Relaxed crystal structures

Sc3MgIn4 (I4/mmm), relaxed in r2SCAN+rVV10:
{"group": "I4/mmm", "cell": {"a": 4.474, "c": 17.458}, "sites": [["Sc", "2a", 0, 0, 0], ["Sc", "4e", 0, 0, 0.2454], ["Mg", "2b", 0, 0, 0.5], ["In", "8g", 0, 0.5, 0.1241]]}

Sc3MgIn4 (I4/mmm), relaxed in PBEsol:
{"group": "I4/mmm", "cell": {"a": 4.453, "c": 17.346}, "sites": [["Sc", "2a", 0, 0, 0], ["Sc", "4e", 0, 0, 0.2449], ["Mg", "2b", 0, 0, 0.5], ["In", "8g", 0, 0.5, 0.1243]]}

Sc2IrGa8 (P4/mmm), relaxed in r2SCAN+rVV10:
{"group": "P4/mmm", "cell": {"a": 4.147, "c": 10.734}, "sites": [["Sc", "2g", 0, 0, 0.3126], ["Ir", "1a", 0, 0, 0], ["Ga", "2e", 0, 0.5, 0.5], ["Ga", "2h", 0.5, 0.5, 0.3087], ["Ga", "4i", 0, 0.5, 0.1302]]}

ScZr2In (I4/mmm), relaxed in r2SCAN+rVV10:
{"group": "I4/mmm", "cell": {"a": 4.352, "c": 9.406}, "sites": [["Sc", "2a", 0, 0, 0], ["Zr", "4d", 0, 0.5, 0.25], ["In", "2b", 0, 0, 0.5]]}

ScZr2In (P4/mmm), relaxed in r2SCAN+rVV10:
{"group": "P4/mmm", "cell": {"a": 4.427, "c": 4.532}, "sites": [["In", "1a", 0, 0, 0], ["Sc", "1c", 0.5, 0.5, 0], ["Zr", "2e", 0, 0.5, 0.5]]}

ScZr3 (Pm-3m), relaxed in PBEsol:
{"group": "Pm-3m", "cell": {"a": 4.466}, "sites": [["Sc", "1a", 0, 0, 0], ["Zr", "3c", 0, 0.5, 0.5]]}

Sc2Rh5ZnB2 (P4/mbm), relaxed in r2SCAN+rVV10:
{"group": "P4/mbm", "cell": {"a": 9.25, "c": 3.029}, "sites": [["Sc", "4g", 0.1754, 0.6754, 0], ["Rh", "2c", 0, 0.5, 0.5], ["Rh", "8j", 0.0703, 0.2165, 0.5], ["Zn", "2a", 0, 0, 0], ["B", "4g", 0.3739, 0.8739, 0]]}

Sc3ZrCu2 (P4/mmm), relaxed in r2SCAN+rVV10:
{"group": "P4/mmm", "cell": {"a": 3.214, "c": 11.043}, "sites": [["Sc", "1a", 0, 0, 0], ["Sc", "2g", 0, 0, 0.2941], ["Zr", "1d", 0.5, 0.5, 0.5], ["Cu", "2h", 0.5, 0.5, 0.1464]]}

Sc3ZrCu2 (Fd-3m), relaxed in r2SCAN+rVV10:
{"group": "Fd-3m", "origin": 2, "cell": {"a": 12.267}, "sites": [["Sc", "48f", 0.311, 0.125, 0.125], ["Zr", "16d", 0.5, 0.5, 0.5], ["Cu", "32e", 0.2875, 0.2875, 0.2875]]}
